Relaxed structures from a DFT study of interstitial H near the interface of SiO2 on 4H-SiC(1-100)

They can include metastable forms and reference structures, such as a clean host or a free molecule. Learned potentials proposed many of the starting structures, and made any amorphous part.

A periodic cell (C80H5O69Si112, net moment 1 μB), relaxed in r2SCAN:
266
Lattice="12.3112 0 0 0 10.0772 0 -0.1149 0.7693 25.09" pbc="T T T"
C 4.611 7.184 0.14
Si 7.63 5.159 0.169
Si 4.536 5.27 0.154
C 7.766 7.064 0.189
C 1.496 7.175 0.222
H 3.042 10.021 0.159
Si 10.755 5.136 0.326
Si 1.485 5.285 0.293
C 10.748 7.028 0.356
C 6.082 4.568 1.033
Si 6.169 7.765 1.039
Si 12.3 2.643 1.14
Si 6.103 2.684 1.119
Si 3.033 2.774 1.102
C 9.161 4.533 1.107
Si 3.062 7.754 1.114
C 6.173 9.647 1.144
Si 9.192 2.689 1.207
C 12.304 4.529 1.152
C 3.04 4.668 1.163
Si 9.219 7.751 1.183
Si 12.287 7.753 1.167
C 3.049 9.622 1.183
C 9.199 9.646 1.163
C 12.239 9.631 1.177
Si 1.504 0.186 2.024
Si 4.599 0.195 2.006
C 1.533 2.079 2.01
C 4.558 2.092 1.985
C 7.64 2.078 2.05
Si 7.671 0.181 2.074
Si 10.729 0.179 2.08
C 10.748 2.074 2.057
C 6.154 7.108 2.838
Si 3.049 5.241 2.925
Si 6.117 5.208 2.854
Si 9.188 5.204 2.893
Si 12.283 5.193 2.925
C 3.058 7.129 2.903
C 9.212 7.101 2.933
C 12.289 7.095 2.927
Si 1.516 2.698 3.794
Si 4.576 2.699 3.778
Si 7.657 2.697 3.809
Si 10.745 2.697 3.82
C 1.509 4.587 3.809
C 4.59 4.59 3.78
C 7.654 4.585 3.775
C 10.731 4.584 3.801
Si 1.517 7.739 3.808
Si 4.608 7.742 3.768
Si 7.668 7.727 3.798
Si 10.751 7.725 3.822
C 1.504 9.627 3.805
C 4.6 9.63 3.789
C 7.674 9.615 3.832
C 10.739 9.615 3.839
Si 3.052 0.172 4.682
Si 6.128 0.175 4.694
Si 9.207 0.175 4.721
Si 12.284 0.178 4.707
C 3.046 2.068 4.676
C 6.118 2.068 4.671
C 9.203 2.073 4.705
C 12.286 2.076 4.695
Si 1.498 5.216 5.578
Si 4.591 5.216 5.554
Si 7.668 5.216 5.556
Si 10.737 5.219 5.584
C 1.512 7.111 5.592
C 4.601 7.113 5.559
C 7.669 7.108 5.578
C 10.746 7.11 5.596
Si 3.043 2.69 6.446
Si 6.127 2.689 6.438
C 3.038 4.583 6.436
C 6.135 4.579 6.421
Si 9.209 2.7 6.482
Si 12.279 2.702 6.47
C 9.203 4.59 6.473
C 12.27 4.591 6.481
Si -0.03 7.737 6.487
Si 3.061 7.731 6.47
Si 6.134 7.732 6.466
Si 9.207 7.738 6.48
C -0.028 9.626 6.484
C 3.046 9.616 6.465
C 6.137 9.616 6.469
C 9.213 9.627 6.494
C 4.59 2.037 7.293
C 1.501 2.076 7.348
C 7.662 2.076 7.349
Si 4.591 10.229 7.342
C 10.752 2.084 7.384
Si 1.509 10.258 7.363
Si 7.671 10.258 7.365
Si 10.753 10.263 7.384
Si 3.021 5.213 8.206
Si 6.142 5.214 8.18
C 6.142 7.103 8.248
Si 9.206 5.227 8.259
Si 12.264 5.225 8.269
C 3.062 7.104 8.263
C 9.208 7.121 8.261
C 12.272 7.119 8.272
C 4.588 4.515 8.923
Si 4.591 2.66 9.035
Si 1.493 2.701 9.121
Si 7.661 2.709 9.121
C 1.496 4.592 9.14
C 7.648 4.598 9.107
Si 1.511 7.744 9.138
C 1.505 9.632 9.145
C 4.598 9.598 9.129
C 7.678 9.635 9.142
Si 10.756 2.713 9.174
C 10.731 4.605 9.197
Si 4.619 7.695 9.171
Si 7.673 7.747 9.151
Si 10.732 7.749 9.173
C 10.759 9.638 9.166
C 3.06 2.058 9.916
C 6.104 2.087 9.971
C 9.199 2.079 10.01
H 4.571 4.844 9.961
Si 3.06 10.236 10.006
Si 6.13 10.273 9.998
Si 9.22 10.273 10.04
C -0.011 2.101 10.099
Si -0.02 10.274 10.077
Si 7.651 5.248 10.863
Si 1.512 5.25 10.918
C 1.515 7.143 10.91
C 7.676 7.149 10.945
Si 10.738 5.26 11.005
C 4.665 7.151 11.021
C 10.714 7.153 10.982
Si 3.045 2.723 11.621
Si 6.072 2.687 11.742
Si 9.224 2.688 11.778
C 3.017 4.594 11.809
C 9.15 4.566 11.768
Si 4.708 5.451 11.796
Si -0.031 7.766 11.803
Si 3.06 7.753 11.799
C 3.069 9.608 11.794
C 6.149 9.717 11.775
C 9.231 9.694 11.833
Si -0.008 2.766 11.918
C -0.03 4.66 11.922
Si 9.185 7.819 11.874
Si 6.193 7.864 11.856
C -0.016 9.63 11.877
C 6.3 4.536 11.962
C 1.608 2.06 12.647
C 4.513 2.118 12.621
C 7.631 2.117 12.639
C 10.743 2.093 12.707
Si 1.562 10.241 12.691
Si 4.59 10.303 12.664
Si 7.673 10.338 12.678
Si 10.77 10.297 12.786
O 8.801 4.918 13.172
O 3.049 7.022 13.277
O 12.227 7.106 13.304
Si 2.956 5.381 13.529
O 6.394 7.529 13.48
O 8.982 7.56 13.508
Si 7.281 4.407 13.593
Si 0.066 5.51 13.623
H 10.666 2.488 13.729
O 7.411 2.795 13.929
O 2.091 2.514 13.961
H 4.624 9.823 14.061
Si 3.725 2.784 14.16
O 1.724 9.73 14.221
O 7.643 9.733 14.197
O 1.52 5.242 14.264
Si 7.679 8.104 14.35
O 3.933 4.403 14.43
O 10.826 9.83 14.359
O 11.343 5.091 14.792
O 6.719 5.102 14.904
O 4.173 2.057 15.508
Si 1.763 9.003 15.663
O 2.795 7.745 15.758
O 7.663 7.809 15.939
Si 11.192 9.411 15.887
O 0.239 8.518 15.954
O 11.002 3.093 16.45
Si 11.31 4.681 16.357
Si 6.111 5.158 16.403
O 5.078 6.41 16.43
O 9.963 8.672 16.599
O 11.518 0.615 16.797
Si 3.996 7.526 16.836
O 2.281 10.102 16.752
Si 4.186 2.834 16.931
O 5.482 3.774 16.955
O 2.951 3.864 17.106
O 0.426 4.933 17.126
O 10.09 5.448 17.072
O 4.628 9.027 17.105
Si 8.518 8.352 17.247
O 7.38 5.291 17.349
Si 11.69 2.036 17.465
O 0.928 2.43 17.703
Si 3.584 10.148 17.729
Si 1.517 3.936 17.826
O 4.166 1.571 17.955
Si 8.793 5.539 18.036
O 7.777 9.64 17.955
O 3.271 7.084 18.221
O 8.696 7.153 18.361
O 11.028 2.143 18.929
O 8.917 4.365 19.167
O 3.171 9.58 19.193
O 1.787 4.348 19.363
Si 8.022 10.205 19.491
Si 3.334 8.002 19.558
O 9.597 9.794 19.605
O 7.893 1.786 19.774
O 4.818 7.776 20.147
Si 8.568 3.241 20.32
O 11.695 8.149 20.329
Si 11.283 2.151 20.53
O 2.085 7.579 20.467
O 7.019 9.314 20.464
Si 10.677 9.368 20.727
Si 1.197 4.337 20.865
O 0.203 3.071 21.014
O 11.547 10.708 21.034
O 9.907 2.773 21.109
O 0.372 5.727 21.067
Si 0.606 7.333 21.062
Si 6.118 8.064 21.058
O 6.941 6.67 21.218
O 7.782 4.17 21.433
O 2.441 4.141 21.922
O 9.676 8.972 21.925
Si 7.803 5.642 22.146
O 9.244 6.42 22.335
O 5.505 8.331 22.525
O 0.612 7.899 22.563
Si 9.378 7.888 23.052
O 2.94 8.951 23.096
Si 2.748 4.501 23.469
Si 1.409 8.786 23.63
Si 4.477 8.919 23.6
O 4.099 5.411 23.733
O 7.309 5.466 23.695
O 0.778 10.302 23.672
O 4.964 10.487 23.724
O 7.649 0.89 23.842
O 10.498 0.861 23.872
O 1.462 5.416 23.884
O 8.002 8.237 23.888
H 10.699 5.49 24.006
O 10.655 8.124 24.03
Si 11.986 1.031 24.548
Si 6.173 1.109 24.538
O 2.862 3.253 24.545
Si 9.073 1.196 24.583
O -0.092 2.65 24.749
O 5.964 2.719 24.729
O 9.085 2.819 24.796

A periodic cell (C80H5O69Si112, charge +1), relaxed in r2SCAN:
266
Lattice="12.3112 0 0 0 10.0772 0 -0.1149 0.7693 25.09" pbc="T T T"
C 4.609 7.191 0.145
Si 7.627 5.166 0.177
Si 4.533 5.278 0.163
C 7.764 7.071 0.195
C 1.492 7.182 0.228
H 3.04 10.031 0.163
Si 10.752 5.142 0.341
Si 1.483 5.292 0.302
C 10.743 7.034 0.363
C 6.078 4.578 1.05
Si 6.167 7.774 1.038
Si 6.101 2.694 1.13
Si 12.297 2.652 1.149
Si 3.031 2.785 1.113
C 9.156 4.541 1.125
Si 3.059 7.764 1.109
Si 9.188 2.697 1.219
C 12.304 4.537 1.17
C 3.038 4.678 1.179
Si 9.215 7.759 1.188
Si 12.282 7.761 1.164
C 3.047 9.633 1.188
C 12.236 9.639 1.183
C 6.171 9.656 1.151
C 9.195 9.654 1.171
Si 1.499 0.199 2.023
Si 4.598 0.208 2.005
C 1.532 2.09 2.026
C 4.555 2.105 2.001
Si 7.668 0.19 2.08
Si 10.725 0.187 2.084
C 7.636 2.087 2.065
C 10.746 2.081 2.068
C 6.152 7.117 2.846
Si 6.115 5.217 2.866
Si 9.182 5.211 2.908
Si 12.282 5.199 2.939
Si 3.047 5.25 2.936
C 3.055 7.141 2.907
C 9.206 7.108 2.944
C 12.28 7.101 2.93
Si 1.512 2.709 3.806
Si 4.577 2.712 3.79
Si 7.655 2.705 3.823
Si 10.742 2.702 3.827
C 1.514 4.599 3.839
C 4.586 4.603 3.804
C 7.646 4.594 3.8
C 10.729 4.59 3.813
Si 7.666 7.737 3.805
Si 10.744 7.733 3.826
Si 1.503 7.752 3.782
Si 4.61 7.758 3.75
C 1.501 9.638 3.811
C 4.598 9.645 3.796
C 7.669 9.624 3.842
C 10.737 9.621 3.847
Si 3.05 0.204 4.667
Si 6.129 0.189 4.701
Si 9.204 0.181 4.728
Si 12.277 0.186 4.711
C 3.046 2.089 4.697
C 6.114 2.082 4.692
C 9.202 2.078 4.716
C 12.284 2.082 4.708
Si 1.504 5.212 5.612
Si 4.587 5.215 5.577
Si 7.66 5.222 5.583
Si 10.733 5.22 5.591
C 1.486 7.116 5.585
C 4.588 7.131 5.564
C 7.661 7.115 5.59
C 10.74 7.112 5.603
Si 3.006 7.83 6.295
Si 3.044 2.696 6.474
Si 6.126 2.699 6.461
Si 9.209 2.701 6.49
Si 12.273 2.702 6.481
C 3.051 4.595 6.509
C 6.117 4.593 6.47
C 9.204 4.591 6.483
C 12.269 4.594 6.497
Si 9.205 7.74 6.489
Si 12.26 7.745 6.494
Si 6.142 7.752 6.477
C 6.133 9.631 6.481
C 9.212 9.628 6.502
C 12.279 9.628 6.492
C 3.043 9.652 6.471
C 4.589 2.069 7.336
C 1.496 2.076 7.362
C 7.665 2.077 7.359
C 10.751 2.084 7.398
Si 1.494 10.268 7.372
Si 4.602 10.254 7.362
Si 7.676 10.261 7.376
Si 10.748 10.263 7.396
H 3.864 6.954 7.514
Si 6.129 5.209 8.245
Si 3.047 5.128 8.326
Si 9.212 5.218 8.266
Si 12.261 5.21 8.283
C -0.023 7.108 8.276
C 3.119 7.053 8.331
C 6.144 7.111 8.257
C 9.22 7.112 8.268
Si 1.485 2.672 9.141
Si 4.604 2.68 9.098
Si 7.671 2.698 9.132
C 7.661 4.587 9.107
Si 1.497 7.752 9.146
C 1.517 9.619 9.146
C 4.604 9.608 9.136
C 7.688 9.624 9.15
Si 10.755 2.703 9.192
C 1.479 4.562 9.167
C 4.619 4.569 9.189
C 10.732 4.596 9.215
Si 4.688 7.744 9.241
Si 7.692 7.74 9.164
Si 10.737 7.74 9.189
C 10.764 9.627 9.175
C 3.056 2.033 9.925
C 6.121 2.057 9.974
C 9.203 2.07 10.03
Si 3.068 10.218 10.026
Si 6.147 10.256 10.015
C -0.012 2.081 10.117
Si -0.021 10.258 10.092
Si 9.226 10.264 10.057
Si 1.49 5.218 10.933
Si 7.657 5.222 10.86
C 1.545 7.114 10.905
C 7.694 7.122 10.947
Si 4.662 5.198 11.012
Si 10.727 5.246 11.028
C 4.689 7.096 10.98
C 10.727 7.139 10.994
Si 3.044 2.685 11.629
Si 6.079 2.662 11.733
Si 9.221 2.673 11.808
C 9.132 4.55 11.786
C 3.04 4.575 11.758
Si 3.119 7.688 11.796
Si -0.015 7.754 11.806
C 3.083 9.556 11.804
C 6.151 9.662 11.779
C 9.233 9.682 11.844
Si -0.007 2.741 11.943
C 6.22 4.534 11.875
C -0.037 4.639 11.937
Si 6.201 7.79 11.868
Si 9.192 7.806 11.888
C -0.006 9.613 11.883
C 4.524 2.075 12.604
C 7.617 2.102 12.645
C 1.62 2.035 12.662
C 10.745 2.073 12.728
Si 1.576 10.209 12.704
Si 4.602 10.263 12.671
Si 7.665 10.315 12.692
Si 10.772 10.276 12.804
O 8.71 4.932 13.157
O 3.262 6.911 13.244
O -0.03 7.093 13.303
Si 7.17 4.434 13.547
Si 2.99 5.316 13.474
O 6.407 7.478 13.487
O 8.995 7.548 13.517
Si 0.087 5.495 13.63
H 10.675 2.462 13.754
O 7.322 2.819 13.898
O 2.133 2.507 13.961
Si 3.777 2.758 14.146
H 4.632 9.799 14.072
O 1.563 5.216 14.213
O 1.729 9.698 14.228
O 7.632 9.704 14.204
O 4.017 4.388 14.331
Si 7.682 8.074 14.362
O 10.832 9.8 14.367
O 11.372 5.096 14.804
O 6.662 5.108 14.885
O 4.218 2.061 15.504
O 2.801 7.728 15.745
Si 1.765 8.983 15.679
O 7.668 7.791 15.949
Si 11.196 9.396 15.904
O 0.241 8.499 15.966
O 11.022 3.092 16.449
Si 11.332 4.681 16.373
Si 6.116 5.154 16.407
O 5.081 6.402 16.457
O 9.962 8.667 16.614
O 11.531 0.613 16.789
Si 3.993 7.517 16.842
O 2.283 10.089 16.756
Si 4.203 2.828 16.936
O 5.494 3.773 16.975
O 2.959 3.853 17.081
O 0.454 4.93 17.126
O 10.121 5.451 17.094
O 4.626 9.019 17.104
O 7.421 5.271 17.301
Si 8.516 8.342 17.262
Si 11.702 2.031 17.467
O 0.94 2.423 17.709
Si 3.587 10.14 17.735
Si 1.537 3.927 17.828
O 4.168 1.564 17.952
Si 8.807 5.529 18.037
O 7.773 9.63 17.962
O 3.254 7.088 18.223
O 8.69 7.139 18.37
O 11.033 2.134 18.927
O 8.91 4.358 19.17
O 3.179 9.579 19.201
O 1.814 4.338 19.364
Si 8.021 10.2 19.497
Si 3.333 7.999 19.565
O 9.596 9.786 19.607
O 7.894 1.78 19.784
O 4.818 7.763 20.149
Si 8.569 3.235 20.326
O 11.693 8.143 20.336
Si 11.288 2.147 20.529
O 2.087 7.584 20.48
O 7.019 9.308 20.471
Si 10.677 9.365 20.73
Si 1.208 4.33 20.861
O 0.212 3.066 21.006
O 11.548 10.704 21.038
O 9.914 2.771 21.109
O 0.382 5.721 21.062
Si 0.606 7.328 21.064
Si 6.116 8.059 21.06
O 6.94 6.666 21.233
O 7.789 4.165 21.445
O 2.442 4.139 21.932
O 9.676 8.974 21.932
Si 7.803 5.637 22.156
O 9.242 6.418 22.355
O 5.501 8.335 22.528
O 0.608 7.891 22.57
Si 9.374 7.891 23.056
O 2.936 8.957 23.104
Si 2.746 4.502 23.476
Si 1.403 8.789 23.628
Si 4.475 8.926 23.598
O 4.096 5.414 23.748
O 7.307 5.465 23.709
O 0.773 10.305 23.679
O 4.96 10.493 23.733
O 7.644 0.9 23.85
O 10.494 0.871 23.881
O 1.46 5.415 23.898
O 8 8.247 23.898
H 10.699 5.487 24.024
O 10.65 8.128 24.039
Si 11.984 1.039 24.549
Si 6.169 1.118 24.541
Si 9.069 1.206 24.587
O 2.861 3.258 24.561
O 5.958 2.728 24.743
O -0.091 2.658 24.761
O 9.079 2.828 24.809

A periodic cell (C80H5O69Si112, charge -1), relaxed in r2SCAN:
266
Lattice="12.3112 0 0 0 10.0772 0 -0.1149 0.7693 25.09" pbc="T T T"
Si 7.628 5.163 0.192
Si 4.536 5.273 0.179
C 7.766 7.068 0.204
C 1.496 7.181 0.237
C 4.612 7.189 0.154
H 3.039 10.029 0.173
Si 10.757 5.141 0.345
Si 1.488 5.29 0.317
C 10.749 7.033 0.369
Si 6.101 2.691 1.14
Si 3.035 2.782 1.127
C 9.162 4.538 1.121
C 6.082 4.574 1.053
Si 3.062 7.76 1.135
Si 6.169 7.769 1.059
Si 12.302 2.648 1.159
Si 9.191 2.694 1.226
C -0.006 4.533 1.168
C 3.042 4.675 1.185
Si 9.22 7.755 1.199
Si 12.287 7.757 1.186
C 3.05 9.629 1.196
C 12.24 9.636 1.192
C 6.173 9.653 1.16
C 9.199 9.65 1.178
Si 1.506 0.192 2.045
Si 4.598 0.207 2.026
C 1.534 2.084 2.028
C 4.558 2.104 2.005
Si 7.67 0.187 2.093
Si 10.729 0.184 2.099
C 7.641 2.083 2.065
C 10.749 2.078 2.071
Si 6.106 5.212 2.893
Si 9.187 5.208 2.913
Si 12.288 5.197 2.946
C 3.058 7.136 2.916
C 6.156 7.114 2.851
C 9.214 7.105 2.945
C 12.29 7.099 2.94
Si 3.063 5.245 2.963
Si 1.52 2.705 3.818
Si 4.577 2.725 3.808
Si 7.655 2.704 3.83
Si 10.747 2.701 3.837
C 1.511 4.593 3.83
C 4.592 4.609 3.832
C 7.657 4.591 3.79
C 10.733 4.588 3.813
Si 1.519 7.741 3.828
Si 7.669 7.729 3.815
Si 10.753 7.728 3.839
Si 4.609 7.753 3.781
C 1.504 9.63 3.82
C 4.6 9.64 3.797
C 7.675 9.618 3.845
C 10.741 9.618 3.853
Si 3.054 0.182 4.697
Si 6.127 0.184 4.707
Si 9.207 0.178 4.737
Si 12.286 0.181 4.725
C 3.049 2.07 4.693
C 6.117 2.069 4.684
C 9.205 2.076 4.717
C 12.287 2.079 4.71
Si 1.5 5.21 5.612
Si 7.671 5.21 5.582
Si 10.74 5.221 5.601
C 1.514 7.113 5.606
C 4.603 7.145 5.557
C 7.673 7.11 5.588
C 10.75 7.112 5.608
Si 4.593 5.247 5.695
C 6.175 4.542 6.436
Si 3.034 2.692 6.468
Si 6.138 2.691 6.456
Si 9.21 2.704 6.496
Si 12.279 2.705 6.489
C 3.004 4.546 6.466
C 9.214 4.592 6.481
C 12.264 4.593 6.496
Si -0.026 7.736 6.503
Si 3.063 7.746 6.485
Si 6.136 7.748 6.478
Si 9.209 7.737 6.492
C -0.029 9.625 6.498
C 3.047 9.634 6.479
C 6.137 9.636 6.48
C 9.216 9.626 6.504
C 4.591 2.076 7.331
C 1.493 2.069 7.364
C 7.672 2.069 7.359
C 10.752 2.084 7.398
H 4.594 5.815 7.376
Si 1.506 10.26 7.38
Si 4.592 10.261 7.358
Si 7.676 10.261 7.378
Si 10.753 10.263 7.398
Si 3.151 5.246 8.229
Si 6.027 5.247 8.182
Si -0.033 5.221 8.285
Si 9.193 5.223 8.267
C -0.038 7.117 8.289
C 3.048 7.143 8.282
C 6.163 7.142 8.258
C 9.215 7.12 8.269
Si 1.494 2.714 9.127
Si 4.596 2.694 9.096
Si 7.659 2.724 9.12
C 1.513 4.597 9.139
C 7.631 4.606 9.085
Si 4.625 7.736 9.145
C 4.598 9.62 9.13
Si 10.752 2.717 9.188
C 4.612 4.547 9.235
C 10.728 4.606 9.209
Si 1.51 7.745 9.159
Si 10.733 7.745 9.182
Si 7.683 7.75 9.158
C 1.497 9.63 9.162
C 7.689 9.634 9.153
C 10.758 9.637 9.179
C 3.048 2.038 9.921
C 6.118 2.06 9.968
C 9.196 2.083 10.024
Si 3.058 10.225 10.011
Si 6.135 10.261 9.999
Si 9.218 10.278 10.048
C -0.013 2.102 10.111
Si -0.023 10.276 10.085
Si 7.642 5.228 10.831
Si 1.491 5.231 10.903
C 1.518 7.124 10.94
C 4.665 7.105 10.94
C 7.684 7.13 10.945
Si 4.648 5.204 10.997
Si 10.719 5.254 11.014
C 10.714 7.148 10.996
Si 3.034 2.699 11.612
Si 6.071 2.676 11.715
Si 9.209 2.688 11.793
C 3.027 4.584 11.763
C 9.12 4.563 11.774
Si 3.111 7.69 11.779
Si -0.029 7.76 11.812
Si 6.174 7.794 11.834
C 3.074 9.563 11.8
C 6.14 9.669 11.771
C 9.222 9.691 11.843
Si -0.015 2.756 11.926
C 6.214 4.547 11.875
C -0.044 4.649 11.93
Si 9.177 7.812 11.877
C -0.02 9.625 11.887
C 4.516 2.088 12.595
C 7.606 2.113 12.638
C 1.61 2.046 12.652
C 10.735 2.087 12.719
Si 1.568 10.22 12.686
Si 4.592 10.273 12.654
Si 7.65 10.326 12.677
Si 10.761 10.292 12.79
O 8.709 4.94 13.155
O 3.272 6.923 13.243
O 12.235 7.104 13.321
Si 7.166 4.444 13.523
Si 2.979 5.33 13.459
O 6.384 7.488 13.47
O 8.98 7.561 13.517
Si 0.078 5.504 13.611
H 10.664 2.479 13.744
O 7.32 2.832 13.896
O 2.119 2.515 13.958
Si 3.763 2.772 14.123
H 4.625 9.819 14.061
O 1.554 5.245 14.212
O 1.715 9.716 14.225
O 7.612 9.716 14.197
O 3.997 4.4 14.341
Si 7.657 8.086 14.336
O 10.819 9.83 14.37
O 11.375 5.088 14.803
O 6.665 5.115 14.876
O 4.194 2.071 15.493
O 2.787 7.738 15.747
Si 1.754 8.996 15.662
O 7.65 7.805 15.935
Si 11.184 9.408 15.892
O 0.231 8.514 15.969
Si 11.325 4.682 16.363
Si 6.107 5.158 16.384
O 11.012 3.093 16.458
O 5.073 6.409 16.454
O 9.954 8.671 16.61
O 11.513 0.611 16.809
Si 3.985 7.525 16.829
O 2.273 10.095 16.754
Si 4.189 2.838 16.916
O 5.48 3.782 16.964
O 2.948 3.862 17.092
O 0.437 4.93 17.142
O 10.11 5.449 17.086
O 4.621 9.026 17.096
Si 8.502 8.346 17.24
O 7.402 5.272 17.3
Si 11.693 2.032 17.472
O 0.932 2.424 17.717
Si 3.581 10.149 17.721
Si 1.526 3.93 17.835
O 4.163 1.573 17.939
Si 8.792 5.533 18.023
O 7.772 9.635 17.962
O 3.254 7.098 18.218
O 8.677 7.144 18.353
O 11.03 2.146 18.935
O 8.9 4.363 19.162
O 3.181 9.591 19.193
O 1.806 4.337 19.373
Si 8.019 10.2 19.498
Si 3.335 8.011 19.558
O 9.595 9.792 19.615
O 7.891 1.784 19.783
O 4.819 7.775 20.142
Si 8.562 3.245 20.324
O 11.697 8.156 20.342
Si 11.282 2.159 20.537
O 2.088 7.597 20.472
O 7.016 9.312 20.472
Si 10.675 9.372 20.741
Si 1.208 4.34 20.875
O 0.203 3.08 21.017
O 11.542 10.715 21.042
O 9.906 2.784 21.109
O 0.386 5.735 21.062
Si 0.612 7.342 21.073
Si 6.111 8.063 21.069
O 6.933 6.669 21.233
O 7.78 4.175 21.438
O 2.441 4.147 21.941
O 9.675 8.974 21.937
Si 7.801 5.646 22.163
O 9.242 6.426 22.338
O 5.489 8.335 22.528
O 0.619 7.902 22.574
Si 9.377 7.89 23.067
O 2.938 8.961 23.111
Si 2.748 4.509 23.493
Si 4.476 8.924 23.62
O 7.314 5.47 23.71
Si 1.409 8.79 23.651
O 0.771 10.304 23.683
O 4.971 10.49 23.735
O 4.099 5.419 23.75
O 7.65 0.896 23.857
O 10.497 0.866 23.886
O 1.462 5.425 23.901
O 7.999 8.236 23.897
H 10.701 5.5 24.023
O 10.655 8.126 24.04
Si 11.985 1.034 24.568
Si 6.175 1.114 24.56
Si 9.073 1.202 24.603
O 2.86 3.26 24.563
O 5.963 2.724 24.746
O -0.091 2.654 24.764
O 9.085 2.824 24.811
